Relaxed structures: In0.875Al0.125P/Al0.375Ga0.625As on GaAs(001)

Each layer is strained to the substrate's lattice, and an alloy is one quasirandom cell.

A superlattice of the two layers (Al12As24Ga15In21P24), relaxed in r2SCAN:
96
Lattice="7.9917 0 0 0 7.9917 0 0 0 35.0441" pbc="T T T"
In 0.004 0.003 0.716
In 3.991 0.005 0.716
In 0.003 3.991 0.72
Al 3.991 3.993 0.734
P 5.895 3.994 2.136
P 1.996 0.014 2.248
P 5.996 0.007 2.229
P 2.096 3.987 2.155
In 5.98 2.021 3.729
In 2.011 5.975 3.725
In 5.979 5.975 3.713
In 2.013 2.021 3.767
P 7.985 5.983 5.237
P 4.018 2.002 5.3
P 7.971 2.009 5.278
P 4.001 5.992 5.258
In 4.022 4.016 6.805
In 7.964 4.015 6.803
In 4.021 7.973 6.804
In 7.964 7.973 6.804
P 2.007 0.001 8.303
P 1.999 3.996 8.281
P 5.992 4.1 8.382
P 5.98 7.888 8.403
In 2.023 2.012 9.816
In 5.973 2.011 9.811
In 2.019 5.981 9.818
Al 5.975 5.979 9.815
P 7.89 5.993 11.196
P 0.002 1.994 11.295
P 4.1 5.894 11.288
P 3.999 2.097 11.387
Al 4.016 4.019 12.762
In 7.975 4.021 12.771
In 4.015 7.968 12.767
In 7.973 7.963 12.772
P 2.103 4.022 14.167
P 5.889 4.003 14.208
P 1.999 7.972 14.272
P 5.993 7.987 14.314
In 2.018 2.028 15.742
In 5.975 2.028 15.785
In 2.018 5.967 15.783
In 5.974 5.966 15.797
P 0.012 2.018 17.299
P 3.985 2.006 17.337
P 0.005 5.973 17.314
P 3.992 5.987 17.354
Al 0.004 0.001 18.589
Ga 3.992 0.002 18.635
Ga 0.004 3.995 18.629
Ga 3.992 3.995 18.648
As 1.985 0.005 20.035
As 6.007 0.006 20.027
As 5.998 3.989 20.048
As 1.993 3.99 20.056
Ga 5.996 5.996 21.444
Al 1.996 1.993 21.463
Al 5.996 1.993 21.459
Ga 1.996 5.996 21.45
As 3.997 1.993 22.871
As 7.991 1.995 22.875
As 3.997 5.999 22.868
As 7.99 5.996 22.873
Al 3.996 0.001 24.292
Al -0.001 3.996 24.281
Ga 3.996 3.998 24.285
Al -0.001 7.991 24.289
As 1.995 3.997 25.699
As 5.997 3.996 25.7
As 1.997 7.989 25.698
As 5.995 7.99 25.699
Ga 1.996 1.997 27.117
Ga 5.995 1.997 27.117
Ga 1.997 5.993 27.118
Ga 5.995 5.993 27.118
As 0 1.987 28.54
As 3.996 1.995 28.525
As 0 6.001 28.537
As 3.996 5.997 28.524
Ga -0.001 3.998 29.937
Ga 3.996 3.999 29.928
Ga 3.996 7.989 29.942
Al -0.001 7.986 29.973
As 2.003 3.99 31.342
As 5.988 3.991 31.344
As 2.016 0.002 31.377
As 5.975 0.002 31.379
Al 2.025 2.012 32.781
Al 5.966 2.012 32.784
Ga 2.024 5.976 32.77
Ga 5.967 5.976 32.775
As 0.002 1.998 34.118
As 0.003 5.992 34.128
As 3.994 2.105 34.226
As 3.993 5.892 34.23
